Relaxed structures from a DFT study of a stack of amorphous Ta2O5 between TiN(001) electrodes with 5.2 more O per nm²

They can include metastable forms and reference structures, such as a clean host or a free molecule. Learned potentials proposed many of the starting structures, and made any amorphous part.

A periodic cell (N65O112Ta40Ti65), relaxed in r2SCAN:
282
Lattice="10.79 0 0 0 10.79 0 -1.1909 1.031 29.9205" pbc="T T T"
Ti 9.657 1.36 0.044
Ti 10.454 7.919 0.023
Ti 7.137 2.921 0.095
Ti 0.611 3.799 0.103
Ti 6.359 7.154 0.096
Ti 1.339 10.443 0.114
N 2.621 4.223 0.226
N 7.571 0.882 0.309
N 0.976 1.737 0.3
N 5.071 2.535 0.271
N 9.235 3.353 0.31
N 6.779 5.019 0.293
N 0.105 5.891 0.259
N 4.237 6.74 0.263
N 8.414 7.523 0.252
N 1.802 8.396 0.291
N 5.949 9.227 0.287
N 10.076 10.027 0.305
N 3.424 0.103 0.393
Ti 5.515 0.488 0.399
N 5.514 0.49 2.338
N 9.669 1.317 2.334
N 7.164 2.97 2.315
N 0.539 3.813 2.3
Ti 2.62 4.219 2.324
N 4.679 4.642 2.308
Ti 6.765 5.058 2.328
N 8.832 5.461 2.327
Ti 0.113 5.886 2.321
N 2.189 6.296 2.312
Ti 4.246 6.7 2.311
N 6.34 7.117 2.297
Ti 8.423 7.526 2.337
N 10.491 7.949 2.306
Ti 1.799 8.36 2.335
N 3.854 8.787 2.338
N 8.004 9.609 2.325
N 1.351 10.443 2.316
Ti 7.637 0.896 2.395
Ti 0.959 1.741 2.361
N 3.021 2.158 2.383
Ti 5.055 2.61 2.377
Ti 9.243 3.404 2.353
Ti 5.925 9.153 2.38
Ti 10.081 10.02 2.35
Ti 3.389 10.87 2.399
Ti 5.523 0.484 4.433
N 2.61 4.226 4.438
N 0.11 5.88 4.438
N 4.268 6.707 4.449
Ti 6.347 7.122 4.44
N 1.773 8.368 4.441
N 7.592 0.901 4.493
Ti 9.654 1.324 4.47
N 0.944 1.732 4.463
Ti 3.029 2.155 4.526
N 5.101 2.566 4.48
Ti 7.17 2.984 4.47
N 9.245 3.394 4.47
Ti 0.527 3.82 4.455
Ti 4.684 4.641 4.461
N 6.756 5.05 4.478
Ti 8.829 5.461 4.458
Ti 2.186 6.293 4.476
N 8.412 7.536 4.46
Ti 10.479 7.941 4.471
Ti 3.854 8.778 4.484
N 5.931 9.194 4.471
Ti 8.004 9.613 4.465
N 10.071 10.032 4.465
Ti 1.356 10.438 4.453
N 3.435 10.858 4.485
Ti 0.074 5.873 6.545
Ti 1.77 8.384 6.533
N 5.523 0.488 6.598
Ti 7.603 0.899 6.599
N 9.654 1.323 6.632
Ti 0.911 1.705 6.562
N 3.03 2.143 6.64
Ti 5.147 2.579 6.594
N 7.178 2.985 6.649
Ti 9.22 3.404 6.598
N 0.528 3.808 6.586
Ti 2.626 4.231 6.552
N 4.695 4.63 6.618
Ti 6.762 5.069 6.628
N 8.819 5.472 6.597
N 2.189 6.292 6.598
Ti 4.309 6.68 6.56
N 6.34 7.119 6.604
Ti 8.376 7.523 6.597
N 10.476 7.958 6.595
N 3.854 8.773 6.59
Ti 5.945 9.199 6.584
N 8.003 9.618 6.618
Ti 10.064 10.05 6.568
N 1.356 10.443 6.594
Ti 3.443 10.853 6.57
N 0.971 1.716 8.612
Ti 3.019 2.133 8.638
N 9.265 3.427 8.631
N 2.613 4.207 8.583
N 0.096 5.884 8.61
N 8.392 7.534 8.646
N 1.755 8.354 8.574
N 5.918 9.197 8.596
N 3.437 10.868 8.636
N 7.602 0.907 8.709
N 5.118 2.549 8.683
N 6.75 5.077 8.737
Ti 2.189 6.281 8.746
N 4.263 6.68 8.651
Ti -0.268 7.969 8.723
Ti 3.825 8.734 8.722
N 10.069 10.059 8.664
Ti 0.528 3.837 8.782
Ti 7.221 3.004 8.928
Ti 1.344 10.446 8.93
Ti 5.524 0.472 8.976
Ti 9.703 1.318 8.977
Ti 4.627 4.586 9.033
Ti 6.286 7.14 9.046
Ti 8.004 9.621 8.964
Ti 8.847 5.541 9.126
O 3.638 8.822 10.536
O 0.626 3.743 10.568
O 2.169 6.137 10.643
O -0.298 7.985 10.571
O 7.531 3.147 10.733
O 7.771 9.515 10.746
O 1.608 10.452 10.69
O 5.255 11.015 10.712
O 10.024 1.493 10.789
O 4.276 4.281 10.785
O 6.166 7.46 10.797
O 8.999 5.827 10.895
O 3.208 1.719 11.186
Ta 3.445 10.455 11.412
Ta 0.206 2.575 12.022
Ta 9.854 7.227 12.095
Ta 6.685 8.79 12.195
Ta 3.927 3.083 12.324
Ta 2.19 5.688 12.392
O 5.747 2.753 12.486
Ta 7.544 3.463 12.594
O 9.564 3.478 12.724
O 1.961 3.695 12.671
O 4.764 9.514 12.677
O 8.161 7.757 12.839
O 0.371 6.037 12.852
O 2.9 7.267 13.023
O -0.094 8.745 12.986
O 0.796 1.126 13.129
O 6.95 5.124 13.202
O 2.557 10.038 13.181
O 7.075 10.365 13.228
O 4.065 4.974 13.314
O 5.628 7.562 13.615
O 3.806 2.024 14.035
O 7.753 2.236 14.022
Ta 0.633 10.153 13.953
Ta 3.773 8.591 14.125
O 9.53 10.751 14.129
Ta 5.566 5.776 14.457
Ta 7.861 11.262 14.708
O 1.709 8.514 14.923
O 5.619 3.964 15.336
O 4.184 6.889 15.437
O 4.246 9.764 15.547
O 6.008 1.04 15.725
Ta 4.567 2.431 15.665
O 7.026 6.313 15.778
O 9.719 7.925 15.774
O 7.233 9.663 15.772
O 0.536 10.482 15.856
O 3.089 3.522 16.184
O 0.979 5.811 16.211
Ta 0.825 7.644 16.449
O 8.88 1.055 16.502
Ta 7.97 8.048 16.487
O 0.572 2.706 16.597
Ta 0.088 1.037 17.13
Ta 5.375 10.297 17.061
O 5.736 8.379 17.225
O 4.165 1.333 17.339
Ta 1.759 4.295 17.294
O 2.523 8.008 17.318
O 7.617 3.305 17.464
O 5.299 5.435 17.504
Ta 4.132 7.003 17.531
Ta 7.101 5.117 17.707
O 8.392 6.536 17.849
O 2.885 5.577 18.017
O 8.519 8.978 17.996
O 0.104 7.784 18.249
O 6.731 11.144 18.221
O 1.552 11.259 18.203
Ta 8.068 1.643 18.308
O 4.105 10.074 18.619
O 2.485 2.961 18.749
O 9.866 1.206 18.772
O 0.442 4.395 18.752
Ta 3.114 1.087 19.138
O 4.541 7.519 19.264
Ta 9.338 7.765 19.375
O 7.003 5.112 19.524
O 7.976 2.405 20.061
O 7.387 7.947 20.156
O 4.654 1.297 20.341
Ta 1.183 3.614 20.297
Ta 3.639 8.836 20.322
O 9.196 6.266 20.453
O 2.524 10.413 20.644
O 1.868 1.827 20.749
O 9.64 9.053 20.792
O 2.378 4.811 20.958
O 7.07 10.625 21.131
O -0.471 3.424 21.224
Ta 7.208 6.281 21.174
O 2.718 7.485 21.15
O 5.331 5.977 21.387
O 4.822 9.266 21.633
Ta 8.491 3.07 21.795
Ta 8.072 9.223 21.845
Ta 5.62 0.871 21.969
O 7.916 4.764 22.22
Ta 3.563 5.91 22.168
O 6.676 2.3 22.327
Ta 2.053 11.519 22.439
O 7.447 7.584 22.63
O 3.97 1.438 22.917
O 3.978 4.332 23.142
O 0.397 11.045 23.069
O 1.81 5.944 23.229
O 9.137 2.146 23.31
O 1.793 2.429 23.325
O 8.776 10.098 23.329
O 4.205 7.278 23.392
O 2.832 9.964 23.441
O 5.817 10.408 23.537
Ta 4.438 9.124 23.775
Ta 3.331 2.953 24.352
Ta 9.682 11.475 24.401
Ta 1.382 5.898 24.976
O 0.455 7.622 25.016
O 5.154 3.05 25.281
O 2.435 4.248 25.349
O -0.26 5.044 25.455
O 0.283 1.361 25.566
O 4.602 8.748 25.619
O 3.008 1.461 25.676
O 8.342 1.222 25.763
O 7.86 4.262 25.871
O 9.564 9.988 25.867
O 5.491 5.926 25.977
O 2.654 6.869 26.029
O 1.327 9.833 26.318
Ta 6.078 4.18 26.368
O 9.211 7.207 26.424
Ta -0.071 8.565 26.534
Ta 9.157 5.42 26.733
Ta 4.336 7.193 26.746
Ta 1.671 11.671 26.823
Ta 8.794 11.194 27.417
O 1.888 2.519 28.044
O 5.844 3.735 28.137
O 3.696 5.862 28.137
O 7.632 5.998 28.068
O 0.792 7.62 28.05
O 7.08 10.71 28.113
O -0.072 11.464 28.14
O 8.55 2.192 28.201
O -0.636 4.829 28.19
O 5.049 8.153 28.202
O 9.364 9.253 28.159
O 2.723 10.545 28.194
Ti 1.855 3.065 29.718
Ti 7.615 6.391 29.777
Ti 1.008 7.405 29.815
Ti 2.688 9.93 29.831
Ti 3.48 5.663 29.87
Ti 6.786 10.663 29.913
